Relaxed structures: amorphous Co74P17B9

A learned potential made each cell by melting and quenching, and DFT then relaxed it at 0 K.

A cell of the glass, with its volume free (9 B, 74 Co and 17 P atoms), relaxed in r2SCAN:
100
Lattice="10.1365 0 0 0 10.1365 0 0 0 10.1365" pbc="T T T"
P 3.582 0.19 0.239
Co 8.647 2.574 0.356
Co 3.833 5.864 0.528
Co 1.076 6.274 0.531
Co 9.147 9.866 0.45
P 0.36 1.477 0.577
Co 2.468 1.953 0.698
Co 6.476 5.654 0.746
P 0.583 8.448 0.838
B 5.077 4.225 0.952
Co 9.058 4.765 1.064
P 6.957 1.482 1.176
Co 8.871 7.298 1.154
Co 2.716 8.327 1.219
Co 4.845 2.166 1.33
Co 7.14 9.553 1.827
Co 4.634 9.783 2.049
Co 6.958 3.495 2.106
Co 3.249 4.019 2.111
P 6.822 7.39 2.141
Co 1.344 0.08 2.249
Co 4.72 7.355 2.169
Co 0.927 2.819 2.274
Co 8.965 1.308 2.412
P 2.699 6.309 2.363
B 9.598 6.165 2.616
Co 0.995 5.017 2.739
Co 0.854 7.586 2.841
Co 5.392 5.232 2.964
Co 7.767 5.616 3.025
Co 3.131 1.717 3.069
Co 6.126 1.245 3.367
P 4.89 3.142 3.356
Co 9.081 3.669 3.395
Co 8.541 7.985 3.469
Co 3.318 8.413 3.752
P 7.9 10.047 3.792
B 4.248 0.157 3.99
Co 5.959 8.899 3.975
P 0.787 1.652 4.053
Co 10.03 9.801 4.262
P 4.466 6.595 4.512
Co 9.797 5.879 4.63
Co 2.233 6.27 4.623
Co 6.725 3.353 4.739
Co 2.295 0.205 4.83
Co 8.587 1.682 4.811
Co 1.318 3.77 4.77
Co 3.896 4.414 4.905
P 1.281 8.275 4.903
B 7.907 4.975 4.976
Co 4.359 1.978 5.18
Co 7.449 6.893 5.187
Co 9.214 3.656 5.764
Co 6.577 1.032 5.915
Co 9.475 7.946 5.903
P 7.016 8.961 5.946
Co 4.563 9.863 5.952
B 2.14 4.98 6.179
Co 5.964 5.226 6.151
Co 5.367 7.601 6.152
Co 0.532 1.648 6.264
Co 2.895 8.254 6.348
P 2.852 1.181 6.64
Co 8.823 0.009 6.664
Co 3.691 6.045 6.84
B 8.671 2.058 6.878
Co 8.698 5.63 6.876
Co 1.008 6.63 6.908
Co 3.234 3.45 7.007
Co 5.666 2.972 7.079
Co 0.786 3.947 7.275
Co 1.065 9.498 7.342
B 5.232 0.991 7.588
Co 7.924 7.81 7.615
B 4.29 8.059 7.832
Co 5.988 9.288 7.902
Co 7.25 1.492 8.221
P 6.829 4.702 8.158
Co 3.546 9.952 8.229
Co 8.702 3.609 8.347
Co 1.853 1.965 8.391
Co 5.902 6.716 8.351
Co 9.702 1.308 8.579
Co 4.658 4.598 8.699
Co 2.271 5.319 8.666
P 0.069 5.53 8.732
Co 2.293 7.808 8.749
B 3.932 6.546 8.826
P 8.105 9.671 8.759
Co 9.982 7.935 8.892
Co 4.288 2.154 9.016
Co 8.187 6.076 9.254
Co 1.49 9.98 9.715
Co 6.416 3.23 9.778
Co 0.704 3.612 9.848
Co 5.758 0.334 9.943
Co 4.628 8.228 9.884
P 3.045 3.822 10.024
Co 7.025 8.119 9.989

A cell of the glass, with its volume free (9 B, 74 Co and 17 P atoms), relaxed in r2SCAN:
100
Lattice="10.1235 0 0 0 10.1235 0 0 0 10.1235" pbc="T T T"
Co 1.656 7.111 0.033
Co 3.692 4.27 0.307
Co 6.558 1.387 0.509
Co 8.128 5.337 0.538
Co 5.552 9 0.504
B 0.202 5.705 0.599
B 3.387 6.192 0.605
Co 5.513 6.305 0.553
P 4.293 2.105 0.676
Co 10.059 3.725 0.729
Co 9.471 7.49 1.002
Co 1.416 1.449 1.081
Co 9.119 1.473 1.08
P 0.003 9.697 1.066
Co 5.852 3.829 1.182
B 7.342 7.13 1.276
Co 7.839 9.294 1.287
Co 3.496 0.06 1.547
Co 1.879 5.046 1.614
Co 3.63 7.791 1.787
B 0.942 6.76 1.949
Co 8.15 3.38 1.999
Co 1.488 8.669 2.122
B 6.086 9.991 2.21
Co 3.046 2.782 2.417
Co 4.197 5.436 2.486
Co 5.174 1.619 2.636
Co 9.673 5.368 2.628
Co 6.833 5.471 2.62
Co 5.959 7.923 2.551
Co 0.678 3.123 2.864
Co 7.469 1.17 2.979
Co 8.283 7.369 3.064
P 6.404 3.302 3.335
B 7.41 9.238 3.314
Co 9.428 9.53 3.299
Co 1.547 0.822 3.464
P 9.536 1.529 3.52
Co 2.061 6.654 3.643
P 2.426 4.467 3.666
P 4.27 7.169 3.885
Co 3.275 9.055 4.022
P 3.759 1.089 4.153
P 1.06 8.681 4.256
Co 5.747 9.767 4.252
Co 8.743 3.382 4.359
P 8.387 5.668 4.413
Co 4.534 3.965 4.56
Co 6.19 6.629 4.653
Co 2.427 2.629 4.961
Co 0.585 4.584 4.973
Co 6.025 1.988 5.14
Co 10.003 6.945 5.105
Co 7.815 8.397 5.12
Co 7.977 0.603 5.244
Co 6.749 4.443 5.197
Co 0.184 1.81 5.587
Co 2.018 0.157 5.718
Co 2.83 5.236 5.792
Co 2.153 7.615 5.942
Co 4.577 7.862 6.026
Co 9.97 9.337 5.991
Co 4.482 0.256 6.166
B 6.3 9.4 6.186
B 9.87 3.645 6.502
Co 8.158 2.683 6.599
Co 8.643 5.292 6.581
Co 4.121 2.782 6.777
B 9.104 0.882 6.931
Co 4.99 5.248 6.928
Co 6.847 7.072 6.918
P 6.226 3.442 7.036
Co 0.856 5.653 7.107
P 9.075 7.525 7.051
Co 1.516 3.189 7.244
Co 7.929 9.398 7.37
P 2.915 1.134 7.476
Co 6.291 1.212 7.535
Co 3.078 9.057 7.645
Co 0.799 0.585 7.863
Co 3.027 6.588 7.858
Co 0.984 8.069 7.958
Co 5.572 8.938 8.036
P 3.284 4.338 8.092
Co 9.35 3.931 8.487
Co 7.022 5.08 8.524
P 5.341 6.759 8.499
Co 8.561 1.42 8.772
Co 9.51 6.374 8.896
Co 5.34 3.094 9.001
Co 2.729 2.354 9.205
Co 9.464 9.077 9.225
Co 4.329 0.457 9.278
P 0.542 2.318 9.273
Co 1.491 4.796 9.291
P 7.169 9.871 9.322
Co 7.405 7.561 9.42
Co 3.81 8.012 9.594
P 7.572 3.254 9.805
Co 1.905 9.578 9.819

A cell of the glass, with its volume free (9 B, 74 Co and 17 P atoms), relaxed in r2SCAN:
100
Lattice="10.1417 0 0 0 10.1417 0 0 0 10.1417" pbc="T T T"
Co 6.441 5.401 0.026
Co 9.036 2.553 0.139
Co 7.044 7.937 0.202
Co 3.13 2.764 0.45
Co 1.462 8.303 0.5
P 4.313 0.886 0.579
P 6.999 1.752 0.597
P 0.993 2.342 0.932
Co 0.125 4.534 1.02
Co 2.717 6.318 0.956
Co 9.277 8.464 1.097
Co 2.254 0.419 1.325
Co 5.001 7.203 1.358
Co 6.167 9.819 1.436
Co 8.47 6.086 1.612
Co 9.829 0.556 1.691
Co 4.535 4.618 1.663
Co 7.243 3.695 1.784
P 3.159 8.542 1.921
Co 5.265 2.105 2.104
Co 2.159 4.278 2.102
P 6.443 5.732 2.237
Co 0.676 6.552 2.22
Co 7.643 1.312 2.648
Co 9.611 2.914 2.579
Co 7.143 7.913 2.691
P 3.306 1.601 2.89
B 9.123 7.585 2.915
Co 0.922 8.838 2.859
Co 5.014 8.884 3.305
P 9.633 5.001 3.448
Co 2.996 7.084 3.437
Co 1.167 1.225 3.517
B 3.485 5.125 3.509
Co 8.879 9.511 3.555
B 6.348 2.264 3.817
Co 5.252 3.894 3.758
B 6.838 9.654 3.798
Co 5.304 6.419 3.899
Co 2.932 9.752 3.902
Co 2.782 3.226 4.168
Co 1.541 5.328 4.248
P 9.317 1.497 4.325
Co 7.875 3.549 4.275
Co 7.883 6.137 4.295
Co 4.701 1.386 4.553
B 6.314 8.046 4.613
Co 9.971 7.371 4.665
Co 0.491 3.21 4.808
P 1.783 8.151 4.906
Co 7.349 1.055 5.034
P 6.168 5.037 5.338
Co 4.095 7.973 5.448
Co 0.38 9.803 5.364
Co 3.935 5.009 5.565
Co 8.137 8.719 5.696
B 3.862 9.947 5.728
Co 2.344 1.269 5.776
Co 9.935 5.26 5.941
Co 5.891 9.571 5.856
Co 6.088 2.947 6.04
P 3.791 2.928 6.058
B 8.504 6.796 6.193
Co 8.809 2.734 6.345
Co 2.126 6.558 6.263
Co 6.314 7.047 6.386
Co 7.811 4.879 6.625
Co 1.799 3.906 6.722
Co 2.282 9.055 6.913
Co 4.612 1.169 7.049
P 4.122 6.547 7.173
Co 10.04 7.588 7.181
P 1.045 0.623 7.382
Co 7.139 1.098 7.362
Co 9.174 9.944 7.509
Co 4.473 8.978 7.724
Co 5.59 4.872 7.757
P 0.98 5.763 7.845
Co 6.943 8.861 8.016
B 5.674 2.493 8.064
Co 9.758 4.156 8.25
P 9.096 1.806 8.319
Co 3.633 3.201 8.27
Co 7.418 3.372 8.437
Co 7.845 6.486 8.372
Co 1.187 2.399 8.749
Co 2.623 7.092 8.726
Co 2.975 0.737 8.83
Co 5.364 7.15 8.925
P 9.051 8.366 9.025
B 2.3 9.036 8.96
Co 5.663 0.561 9.102
Co 1.846 4.623 9.537
Co 0.489 0.132 9.62
Co 4.087 5.195 9.585
Co 0.023 6.488 9.731
Co 8.116 0.111 9.855
P 8.458 4.735 9.928
Co 5.463 3.113 9.961
Co 3.967 8.946 10.102

A cell of the glass, with its volume free (9 B, 74 Co and 17 P atoms), relaxed in r2SCAN:
100
Lattice="10.1323 0 0 0 10.1323 0 0 0 10.1323" pbc="T T T"
Co 8.854 5.368 0.042
Co 8.368 0.563 0.272
P 0.141 7.083 0.339
Co 8.354 8.089 0.267
B 3.025 1.995 0.356
P 0.048 3.602 0.439
Co 4.656 6.079 0.412
Co 2.276 7.278 0.641
Co 4.875 0.814 0.657
Co 5.489 3.232 0.715
Co 0.627 9.266 0.708
B 6.433 7.568 0.778
Co 4.571 8.5 0.901
Co 8.139 3.087 1.146
B 6.761 1.499 1.232
Co 0.202 1.456 1.451
Co 1.886 3.219 1.541
P 2.828 5.275 1.51
Co 6.785 5.279 1.53
Co 0.652 5.438 1.592
Co 6.727 9.582 1.783
P 2.607 9.001 1.978
Co 2.903 1.049 2.099
Co 8.619 6.797 2.282
Co 9.152 9.247 2.39
Co 5.914 7.239 2.617
Co 8.25 1.295 2.691
Co 4.021 3.462 2.673
P 4.951 1.457 2.796
Co 3.567 6.975 2.774
Co 0.934 7.715 2.796
Co 6.518 3.036 2.922
Co 9.985 3.511 2.922
Co 4.59 9.344 3.094
Co 1.09 10.126 3.239
Co 8.043 4.697 3.449
Co 2.024 4.907 3.567
P 7.389 8.721 3.621
Co 5.337 5.152 3.745
P 10.043 5.731 3.726
Co 2.098 2.491 3.906
P 0.02 1.717 4.075
Co 6.43 0.641 4.236
Co 7.251 6.608 4.503
Co 9.211 7.809 4.537
Co 3.663 0.903 4.636
Co 2.78 8.737 4.631
B 3.492 3.909 4.67
Co 9.02 0.08 4.828
Co 8.225 2.523 4.816
P 3.293 6.166 4.783
B 0.75 8.861 4.823
Co 5.068 7.36 4.947
Co 5.293 2.844 4.971
Co 1.233 6.871 5.102
Co 0.45 3.428 5.425
P 4.857 9.408 5.436
Co 6.977 4.453 5.496
Co 1.357 0.579 5.577
Co 7.138 8.977 5.793
Co 9.271 5.619 5.858
B 7.493 0.994 5.951
Co 4.638 4.962 6.134
Co 3.209 2.593 6.217
Co 2.132 4.844 6.225
B 8.412 7.366 6.334
B 8.884 3.676 6.524
Co 5.488 0.961 6.733
Co 3.178 7.288 6.695
Co 9.864 8.898 6.725
Co 6.596 6.455 6.77
Co 9.669 1.739 6.945
B 5.078 2.985 7.011
Co 3.238 9.887 7.027
Co 7.139 2.689 7.063
P 1.054 6.6 7.197
Co 5.35 8.448 7.362
Co 7.853 0.436 7.833
P 1.32 0.481 7.807
Co 7.971 4.891 7.828
Co 0.258 4.384 7.91
P 2.392 3.657 8.046
Co 7.684 8.231 7.993
P 4.702 6.289 8.062
Co 9.401 6.811 8.298
Co 5.401 4.264 8.464
Co 3.953 2.075 8.585
Co 1.347 8.389 8.557
P 4.704 0.009 8.691
Co 2.55 5.869 8.685
Co 8.801 2.757 8.897
P 9.424 9.368 8.92
Co 3.671 8.051 8.988
Co 6.472 1.777 9.188
Co 1.29 2.262 9.287
Co 6.707 6.489 9.263
Co 6.433 9.288 9.597
Co 2.662 0.093 9.71
P 7.092 4.158 9.689
Co 3.45 3.963 9.998
